Relaxed structures: I4/mmm In(101) on P6/mmm YGa2(0001)

12 cells of In(101) on 7 of YGa2(0001), with [13-1] along [5-4-10]; the film is strained by −3.8% and −4.4% in the plane and +6.4% along its normal. The learned potential PET-MAD placed the film on the substrate, for up to three pairs of terminations. DFT then relaxed up to 6 Å on each side of the interface, with the rest of the substrate held and the rest of the film rigid, and the same atoms of each slab alone.

The interface (Ga42In60Y21), relaxed in r2SCAN+rVV10:
123
Lattice="-2.0819 10.8179 0 -8.3276 -7.2119 0 0 0 38.4" pbc="T T F"
Ga -8.332 -4.813 7.317
Ga -8.332 -2.408 7.312
Ga -4.168 -2.408 7.312
Ga -6.25 -1.207 7.317
Ga -2.086 -1.207 7.317
Ga -6.25 1.198 7.312
Ga -2.087 1.198 7.312
Ga -8.332 2.399 7.317
Ga -4.168 2.399 7.317
Ga -8.332 4.804 7.312
Ga -4.168 4.804 7.312
Ga -6.25 6.005 7.317
Ga -2.086 6.005 7.317
Ga -2.087 8.41 7.312
Y -6.246 -3.609 9.131
Y -8.328 -0.003 9.131
Y -4.164 -0.003 9.131
Y -6.246 3.603 9.131
Y -2.082 3.603 9.131
Y -4.164 7.209 9.131
Y -2.082 10.815 9.131
Ga -8.329 -4.81 11.182
Ga -8.329 -2.405 11.166
Ga -4.165 -2.405 11.166
Ga -6.247 -1.204 11.182
Ga -2.083 -1.204 11.182
Ga -6.247 1.201 11.166
Ga -2.083 1.201 11.166
Ga -8.329 2.402 11.182
Ga -4.165 2.402 11.182
Ga -8.329 4.807 11.166
Ga -4.165 4.807 11.166
Ga -6.247 6.008 11.182
Ga -2.083 6.008 11.182
Ga -2.083 8.413 11.166
Y -6.245 -3.602 13.178
Y -8.31 0.01 13.188
Y -4.191 -0.003 13.188
Y -10.397 3.605 13.163
Y -6.255 3.588 13.182
Y -2.079 3.61 13.161
Y -4.171 7.217 13.166
Ga -8.301 -2.412 15.11
Ga -2.11 1.215 15.133
Ga -8.323 4.781 15.119
Ga -4.178 4.826 15.144
Ga -2.073 8.417 15.123
Ga -4.182 -2.388 15.159
Ga -6.257 1.186 15.187
Ga -8.321 -4.824 15.3
Ga -2.108 -1.187 15.288
Ga -4.197 2.428 15.307
Ga -6.254 6.036 15.329
Ga -2.065 6.01 15.292
Ga -8.314 2.379 15.423
Ga -6.232 -1.204 15.49
Y -0.078 -0.032 17.124
Y -2.075 3.61 17.101
Y -4.098 7.27 17.137
Y -6.293 -3.734 17.273
Y -8.402 -0.172 17.345
Y -6.246 3.734 17.284
Y -4.09 0.171 17.364
In -8.533 -2.879 19.443
In -6.656 1.421 19.399
In -3.94 2.971 19.439
In -8.637 4.433 19.445
In -5.716 -1.545 19.459
In -9.95 1.587 19.513
In -5.976 6.464 19.478
In -2.452 -1.551 19.596
In -1.334 1.461 19.584
In -2.821 5.824 19.599
In -4.089 0.513 21.139
In -6.159 3.897 21.075
In -6.469 -3.967 21.243
In -8.392 -0.436 21.167
In -1.308 1.13 22.578
In -10.039 1.736 22.556
In -2.86 6.11 22.585
In -2.58 -1.675 22.653
In -5.739 -1.476 22.689
In -5.888 6.378 22.724
In -8.854 -3.085 22.834
In -6.751 1.52 22.82
In -3.757 3.16 22.772
In -8.616 4.339 22.8
In -8.228 -6.798 25.511
In -7.187 -3.793 25.511
In -4.064 -3.192 25.511
In -9.269 -1.39 25.511
In -6.146 -0.788 25.511
In -3.024 -0.188 25.511
In -8.228 1.615 25.511
In -5.106 2.216 25.511
In -1.983 2.817 25.511
In -7.187 4.62 25.511
In -4.064 5.221 25.511
In -3.024 8.226 25.511
In -8.553 -4.985 28.337
In -5.43 -4.384 28.337
In -7.512 -1.98 28.337
In -4.389 -1.379 28.337
In -1.266 -0.778 28.337
In -9.594 0.424 28.337
In -6.471 1.025 28.337
In -3.348 1.626 28.337
In -8.553 3.429 28.337
In -5.43 4.03 28.337
In -2.307 4.631 28.337
In -4.389 7.035 28.337
In -6.798 -5.565 31.162
In -8.88 -3.161 31.162
In -5.757 -2.56 31.162
In -2.634 -1.959 31.162
In -7.839 -0.156 31.162
In -4.716 0.445 31.162
In -1.593 1.046 31.162
In -9.921 2.248 31.162
In -6.798 2.849 31.162
In -3.675 3.45 31.162
In -5.757 5.854 31.162
In -2.634 6.455 31.162

The strained slab of I4/mmm In(101) alone (In60), relaxed in r2SCAN+rVV10:
60
Lattice="-2.0819 10.8179 0 -8.3276 -7.2119 0 0 0 25.6" pbc="T T F"
In -8.706 -4.775 7.151
In -5.583 -4.174 7.151
In -7.665 -1.77 7.151
In -4.542 -1.169 7.151
In -1.419 -0.568 7.151
In -9.747 0.634 7.151
In -6.624 1.235 7.151
In -3.501 1.836 7.151
In -8.706 3.639 7.151
In -5.583 4.24 7.151
In -2.46 4.841 7.151
In -4.542 7.245 7.151
In -6.959 -5.366 9.977
In -9.04 -2.962 9.977
In -5.918 -2.361 9.977
In -2.795 -1.76 9.977
In -8 0.043 9.977
In -4.877 0.644 9.977
In -1.754 1.245 9.977
In -10.081 2.447 9.977
In -6.959 3.048 9.977
In -3.836 3.649 9.977
In -5.918 6.053 9.977
In -2.795 6.654 9.977
In -8.332 -6.55 12.799
In -7.291 -3.545 12.799
In -4.168 -2.944 12.799
In -9.373 -1.141 12.799
In -6.25 -0.54 12.799
In -3.127 0.061 12.799
In -8.332 1.864 12.799
In -5.209 2.465 12.799
In -2.086 3.066 12.799
In -7.291 4.869 12.799
In -4.168 5.47 12.799
In -3.127 8.475 12.799
In -8.657 -4.737 15.624
In -5.534 -4.136 15.624
In -7.616 -1.732 15.624
In -4.493 -1.131 15.624
In -1.37 -0.53 15.624
In -9.698 0.672 15.624
In -6.575 1.273 15.624
In -3.452 1.874 15.624
In -8.657 3.677 15.624
In -5.534 4.278 15.624
In -2.411 4.879 15.624
In -4.493 7.283 15.624
In -6.902 -5.317 18.449
In -8.984 -2.913 18.449
In -5.861 -2.312 18.449
In -2.738 -1.711 18.449
In -7.943 0.092 18.449
In -4.82 0.693 18.449
In -1.697 1.294 18.449
In -10.025 2.496 18.449
In -6.902 3.097 18.449
In -3.779 3.698 18.449
In -5.861 6.102 18.449
In -2.738 6.703 18.449

The interface (Ga42In60Y21), relaxed in r2SCAN+rVV10:
123
Lattice="-2.0819 10.8179 0 -8.3276 -7.2119 0 0 0 38.4" pbc="T T F"
Y -6.254 -3.609 7.236
Y -8.336 -0.003 7.236
Y -4.172 -0.003 7.236
Y -0.008 -0.003 7.236
Y -6.254 3.602 7.236
Y -2.09 3.602 7.236
Y -4.172 7.208 7.236
Ga -8.33 -4.811 9.138
Ga -8.33 -2.406 9.131
Ga -4.167 -2.406 9.131
Ga -6.248 -1.205 9.138
Ga -2.084 -1.205 9.138
Ga -6.248 1.2 9.131
Ga -2.085 1.2 9.131
Ga -8.33 2.4 9.138
Ga -4.166 2.4 9.138
Ga -8.33 4.806 9.131
Ga -4.167 4.806 9.131
Ga -6.248 6.006 9.138
Ga -2.084 6.006 9.138
Ga -2.085 8.411 9.131
Y -6.246 -3.609 11.189
Y -8.328 -0.003 11.189
Y -4.165 -0.003 11.189
Y -6.246 3.603 11.189
Y -2.083 3.603 11.189
Y -4.165 7.209 11.189
Y -2.083 10.815 11.189
Ga -8.33 -4.812 13.221
Ga -8.334 -2.409 13.179
Ga -4.167 -2.407 13.175
Ga -6.245 -1.203 13.233
Ga -2.085 -1.203 13.22
Ga -6.249 1.199 13.176
Ga -2.088 1.196 13.178
Ga -8.327 2.403 13.222
Ga -4.165 2.402 13.236
Ga -8.332 4.802 13.18
Ga -4.167 4.803 13.176
Ga -6.247 6.007 13.235
Ga -2.083 6.006 13.216
Ga -2.087 8.409 13.184
Y -6.253 -3.609 15.212
Y -8.322 -0.004 15.215
Y -4.169 0.003 15.249
Y -0.008 0.002 15.221
Y -6.249 3.594 15.235
Y -2.094 3.594 15.236
Y -4.172 7.206 15.219
Ga -8.335 -4.81 17.104
Ga -8.337 -2.411 17.137
Ga -6.252 -1.208 17.108
Ga -2.085 -1.223 17.1
Ga -8.344 2.407 17.092
Ga -4.17 2.4 17.096
Ga -8.337 4.809 17.144
Ga -6.254 6.004 17.081
Ga -2.079 6.007 17.079
Ga -2.086 8.404 17.128
Ga -4.178 -2.411 17.158
Ga -6.267 1.202 17.226
Ga -2.089 1.185 17.217
Ga -4.169 4.814 17.223
In -3.777 0.456 19.809
In -5.972 2.797 19.841
In -2.915 3.501 19.805
In -8.085 -3.184 19.877
In -4.944 -2.527 19.899
In -6.979 -0.182 19.865
In -0.704 1.067 19.866
In -9.069 2.241 19.884
In -8.016 5.249 19.912
In -4.965 5.896 19.888
In -1.782 6.469 19.862
In -3.833 8.849 19.869
In -4.155 2.288 22.616
In -8.353 -1.346 22.706
In -5.232 -0.717 22.709
In -2.078 -0.114 22.682
In -7.27 1.687 22.688
In -1.029 2.855 22.72
In -6.215 4.722 22.697
In -3.12 5.292 22.654
In -5.218 7.728 22.737
In -2.077 8.31 22.714
In -6.251 -3.719 22.768
In -9.322 4.094 22.769
In -7.571 -4.862 25.583
In -6.53 -1.857 25.583
In -3.407 -1.256 25.583
In -8.612 0.547 25.583
In -5.489 1.148 25.583
In -2.366 1.749 25.583
In -7.571 3.552 25.583
In -4.448 4.153 25.583
In -1.325 4.754 25.583
In -6.53 6.557 25.583
In -3.407 7.158 25.583
In -2.366 10.163 25.583
In -7.895 -3.049 28.408
In -4.773 -2.448 28.408
In -6.854 -0.044 28.408
In -3.732 0.557 28.408
In -0.609 1.158 28.408
In -8.936 2.36 28.408
In -5.814 2.961 28.408
In -2.691 3.562 28.408
In -7.895 5.365 28.408
In -4.773 5.966 28.408
In -1.65 6.567 28.408
In -3.732 8.971 28.408
In -6.14 -3.629 31.233
In -8.222 -1.225 31.233
In -5.099 -0.624 31.233
In -1.976 -0.023 31.233
In -7.181 1.78 31.233
In -4.058 2.381 31.233
In -0.935 2.982 31.233
In -9.263 4.184 31.233
In -6.14 4.785 31.233
In -3.017 5.386 31.233
In -5.099 7.79 31.233
In -1.977 8.391 31.233
